Relaxed surfaces of LiMgFeVCr2O8 (C2/m)

Miller indices refer to the conventional cell with roughly a = 10.2 Å, b = 5.9 Å, c = 11.8 Å, beta = 125.2°. A slab's termination, or an adsorbate's site, needn't be the most stable one. Unless it was free, the lattice is the bulk crystal's, which may come from another functional.

A (001) slab with O added as an adsorbate (8 Cr, 4 Fe, 4 Li, 4 Mg, 33 O and 4 V atoms, net moment 4 μB), relaxed in r2SCAN with the first 39 atoms held:
57
Lattice="5.9121 0 0 0 10.1326 0 0 0 24.1675" pbc="T T F"
Fe 0 10.018 6.288
Li 2.956 1.74 6.938
Li 0 6.677 6.908
O 1.361 0.797 7.264
O 4.551 0.797 7.264
O 0 8.465 7.335
O 1.612 5.922 7.437
O 4.3 5.922 7.437
O 2.956 8.345 7.446
O 0 3.307 7.454
O 2.956 3.461 7.486
V 2.956 6.698 8.163
V 0 1.786 8.318
Cr 1.539 4.199 8.44
Cr 4.373 4.199 8.44
Cr 1.475 9.273 8.423
Cr 4.437 9.273 8.423
O 0 0.036 9.43
O 0 4.931 9.549
O 2.956 5.137 9.486
O 2.956 10 9.51
O 1.335 2.566 9.58
O 4.577 2.566 9.58
O 1.614 7.67 9.552
O 4.298 7.67 9.552
Mg 2.956 1.682 10.227
Mg 0 6.756 10.183
Fe 2.956 8.405 10.814
Fe 0 3.466 10.854
Mg 0 0.056 11.441
Mg 2.956 5.114 11.484
O 1.342 4.2 12.115
O 4.57 4.2 12.115
O 2.956 6.94 12.118
O 1.621 9.304 12.087
O 4.292 9.304 12.087
O 2.956 1.702 12.237
O 0 1.871 12.157
O 0 6.734 12.181
Cr 1.486 2.6 13.239
Cr 4.434 2.595 13.235
Cr 1.416 7.67 13.231
Cr 4.497 7.67 13.233
V 2.966 10.072 13.352
V 0.004 5.173 13.516
O 0.001 3.523 14.208
O 1.358 5.939 14.232
O 4.564 5.943 14.231
O 0.001 8.436 14.172
O 2.951 8.561 14.218
O 2.938 3.362 14.332
O 1.668 0.994 14.438
O 4.295 0.958 14.383
Li 0.014 0.022 14.815
Li 2.97 5.16 14.898
Fe 2.993 1.879 15.465
O 3.71 2.344 16.835

A (001) slab (8 Cr, 4 Fe, 4 Li, 4 Mg, 32 O and 4 V atoms, net moment 4 μB), relaxed in r2SCAN with the first 39 atoms held:
56
Lattice="5.9121 0 0 0 10.1326 0 0 0 24.1675" pbc="T T F"
Fe 0 10.018 6.288
Li 2.956 1.74 6.938
Li 0 6.677 6.908
O 1.361 0.797 7.264
O 4.551 0.797 7.264
O 0 8.465 7.335
O 1.612 5.922 7.437
O 4.3 5.922 7.437
O 2.956 8.345 7.446
O 0 3.307 7.454
O 2.956 3.461 7.486
V 2.956 6.698 8.163
V 0 1.786 8.318
Cr 1.539 4.199 8.44
Cr 4.373 4.199 8.44
Cr 1.475 9.273 8.423
Cr 4.437 9.273 8.423
O 0 0.036 9.43
O 0 4.931 9.549
O 2.956 5.137 9.486
O 2.956 10 9.51
O 1.335 2.566 9.58
O 4.577 2.566 9.58
O 1.614 7.67 9.552
O 4.298 7.67 9.552
Mg 2.956 1.682 10.227
Mg 0 6.756 10.183
Fe 2.956 8.405 10.814
Fe 0 3.466 10.854
Mg 0 0.056 11.441
Mg 2.956 5.114 11.484
O 1.342 4.2 12.115
O 4.57 4.2 12.115
O 2.956 6.94 12.118
O 1.621 9.304 12.087
O 4.292 9.304 12.087
O 2.956 1.702 12.237
O 0 1.871 12.157
O 0 6.734 12.181
Cr 1.481 2.598 13.245
Cr 4.431 2.597 13.246
Cr 1.417 7.672 13.229
Cr 4.495 7.672 13.229
V 2.955 10.085 13.35
V 0 5.172 13.505
O 0 3.525 14.222
O 1.344 5.948 14.231
O 4.568 5.949 14.231
O 0 8.41 14.182
O 2.957 8.565 14.213
O 2.956 3.405 14.333
O 1.594 0.941 14.404
O 4.317 0.941 14.405
Li 5.911 10.13 14.732
Li 2.956 5.194 14.758
Fe 2.956 1.852 15.379
